Relaxed structures: In0.8125Ga0.1875As0.6875P0.3125/In0.625Ga0.375As on InP(001)

Each layer is strained to the substrate's lattice, and an alloy is one quasirandom cell.

A superlattice of the two layers (As42Ga12In36P6), relaxed in r2SCAN:
96
Lattice="8.3226 0 0 0 8.3226 0 0 0 35.8917" pbc="T T T"
In 8.309 8.305 0.708
In 0.032 4.176 0.819
Ga 4.124 4.186 0.835
In 4.165 8.311 0.763
P 2.178 4.154 2.205
As 2.061 0.021 2.264
As 6.149 4.253 2.275
As 6.252 8.227 2.316
In 2.1 6.195 3.715
Ga 6.224 6.238 3.745
In 2.101 2.142 3.769
In 6.232 2.083 3.766
As 8.235 6.237 5.158
As 4.25 6.254 5.2
As 4.174 2.069 5.344
As 8.319 2.078 5.316
In 4.206 4.207 6.81
In 8.279 4.213 6.789
In 0.002 8.263 6.833
In 4.151 8.276 6.857
As 2.071 4.177 8.288
P 2.077 8.297 8.317
As 6.253 4.273 8.412
As 6.236 8.206 8.436
In 2.06 2.049 9.8
In 6.27 2.095 9.843
In 2.091 6.263 9.833
Ga 6.233 6.219 9.892
P 4.248 6.152 11.245
P 8.233 6.251 11.185
P 0.007 2.068 11.301
As 4.163 2.18 11.367
In 0.015 4.199 12.688
Ga 4.156 4.256 12.705
In 4.205 8.245 12.707
In 8.272 8.281 12.716
P 2.187 4.212 14.042
As 6.152 4.264 14.17
As 2.089 8.303 14.191
As 6.224 8.217 14.339
In 2.14 2.181 15.586
In 6.204 2.13 15.698
In 2.114 6.166 15.661
Ga 6.208 6.185 15.709
As 0.043 2.113 17.134
As 8.239 6.2 17.083
As 4.242 6.14 17.196
As 4.135 2.181 17.27
In 0.008 8.305 18.636
In 0.001 4.171 18.711
Ga 4.173 4.178 18.672
In 4.158 8.303 18.691
As 2.203 4.188 20.138
As 6.129 4.159 20.13
As 6.26 0.004 20.217
As 2.068 8.306 20.245
In 2.126 2.121 21.748
In 6.206 2.112 21.733
In 6.207 6.212 21.728
In 2.124 6.209 21.79
As 8.31 2.191 23.257
As 8.298 6.136 23.27
As 4.184 2.076 23.375
As 4.196 6.248 23.385
Ga 4.204 0.002 24.733
In 8.28 0.005 24.709
Ga 4.195 4.16 24.716
Ga 8.28 4.16 24.701
As 2.073 4.162 25.975
As 2.183 0 26.079
As 6.239 4.16 26.145
As 6.138 0.002 26.25
In 2.11 2.115 27.575
Ga 6.205 2.113 27.572
In 2.109 6.208 27.577
Ga 6.205 6.209 27.574
As 8.219 2.063 28.963
As 8.22 6.258 28.971
As 4.26 2.188 29.069
As 4.258 6.137 29.074
In 4.204 0.004 30.525
Ga 4.212 4.16 30.525
In 8.292 4.157 30.505
In 8.269 0.004 30.569
As 2.185 4.147 31.917
As 6.153 4.161 32.001
As 2.098 0.013 32.059
As 6.212 0.003 32.168
In 2.126 6.193 33.546
In 2.132 2.13 33.597
In 6.194 2.144 33.641
In 6.194 6.182 33.637
As 0.007 2.121 35.115
As 0.026 6.198 35.081
As 4.129 6.126 35.224
As 4.158 2.205 35.264
